Relaxed point defects in MgIn2N2 (R-3m)

Each is one defect in a periodic cell, named by the atoms that it adds and removes. Nearby atoms may have rearranged, and its site needn't be the most stable one. Unless it was free, the lattice is the bulk crystal's, which may come from another functional.

One interstitial Cl atom (ClIn24Mg12N24, charge -1), loosely relaxed in r2SCAN:
61
Lattice="-4.9581 8.5877 0 -6.6108 1.9084 -7.6938 -8.2635 0.9542 7.6938" pbc="T T T"
N -8.228 2.856 -6.462
N -9.922 5.719 -6.485
N -11.557 8.625 -6.46
In -9.917 3.666 -5.312
In -6.631 3.818 -5.26
In -8.134 6.748 -5.325
In -11.718 6.764 -5.312
In -13.216 9.55 -5.262
In -9.922 9.529 -5.263
Cl -9.96 5.746 -3.73
In -6.641 3.822 -2.455
In -13.224 9.538 -2.452
In -9.924 9.504 -2.455
In -9.919 3.642 -2.369
In -8.105 6.771 -2.398
In -11.734 6.769 -2.339
N -6.611 1.906 -1.316
N -3.309 1.887 -1.336
N -11.577 4.761 -1.267
N -8.26 4.777 -1.295
N -4.982 4.778 -1.329
N -9.906 7.64 -1.278
N -13.313 7.688 -1.191
N -6.522 7.681 -1.222
N -14.867 10.402 -1.203
Mg -9.922 5.722 -0.069
Mg -14.864 2.873 -0.004
Mg -11.599 2.859 0.021
Mg -8.242 2.852 0.025
Mg -4.934 2.872 -0.015
Mg -1.687 2.879 -0.006
Mg -13.253 5.703 0.029
Mg -6.616 5.724 -0.026
Mg -3.305 5.691 -0.004
Mg -14.855 8.604 -0.016
Mg -11.561 8.622 0.029
Mg -8.28 8.585 -0.023
N -5 0.929 1.248
N -6.654 3.795 1.248
N -13.237 3.813 1.307
N -9.928 3.822 1.275
N -14.829 6.657 1.261
N -11.572 6.671 1.277
N -8.253 6.686 1.29
N -16.525 9.591 1.261
N -13.209 9.553 1.333
In -9.907 1.927 2.446
In -6.588 1.919 2.447
In -11.576 4.77 2.423
In -8.294 4.778 2.436
In -13.203 7.634 2.445
In -9.928 7.611 2.433
In -6.574 1.929 5.246
In -11.59 4.76 5.241
In -9.881 1.927 5.253
In -8.284 4.781 5.257
In -9.917 7.612 5.256
In -13.187 7.653 5.251
N -8.238 2.877 6.391
N -9.946 5.708 6.392
N -11.542 8.598 6.393

One interstitial Cl atom (ClIn24Mg12N24, charge +1), loosely relaxed in r2SCAN:
61
Lattice="-4.9581 8.5877 0 -6.6108 1.9084 -7.6938 -8.2635 0.9542 7.6938" pbc="T T T"
N -8.138 2.81 -6.5
N -9.926 5.908 -6.511
N -11.618 8.594 -6.395
In -6.632 3.852 -5.29
In -8.278 6.698 -5.292
In -11.563 6.688 -5.245
In -10 9.531 -5.174
In -13.241 9.588 -5.242
Cl -9.955 3.872 -3.852
In -6.652 3.865 -2.531
In -8.259 6.65 -2.526
In -11.555 6.69 -2.455
In -13.229 9.593 -2.457
In -9.916 9.567 -2.383
In -9.9 3.853 -1.445
N -4.968 4.805 -1.366
N -6.61 7.649 -1.364
N -6.633 1.971 -1.322
N -9.89 7.618 -1.321
N -13.178 7.689 -1.304
N -3.313 1.933 -1.211
N -11.693 4.88 -1.188
N -8.102 4.876 -1.24
N -14.863 10.378 -1.194
Mg -5.169 3.067 -0.159
Mg -16.258 5.917 -0.177
Mg -8.212 8.335 -0.163
Mg -0.024 0.006 -0.011
Mg -13.199 5.793 0.005
Mg -6.584 5.761 -0.018
Mg -3.349 5.759 -0.008
Mg -14.842 8.626 0.005
Mg -11.592 8.606 0.009
Mg -8.048 2.705 0.148
Mg -11.833 2.756 0.168
Mg -9.987 6.034 0.17
N -5.112 0.909 1.223
N -9.917 3.862 1.205
N -6.59 3.812 1.311
N -14.851 6.731 1.255
N -8.296 6.751 1.317
In -3.31 1.932 1.435
N -13.242 3.81 1.356
N -11.578 6.733 1.363
N -16.58 9.585 1.351
N -13.217 9.571 1.36
In -9.943 1.953 2.434
In -11.576 4.788 2.441
In -8.266 4.805 2.375
In -6.568 1.918 2.52
In -13.227 7.673 2.465
In -9.919 7.729 2.522
In -8.181 4.846 5.165
In -13.224 7.662 5.229
In -6.592 1.94 5.285
In -9.915 1.959 5.253
In -11.546 4.795 5.256
In -9.905 7.687 5.282
N -8.247 2.935 6.34
N -9.862 5.753 6.33
N -11.595 8.601 6.435
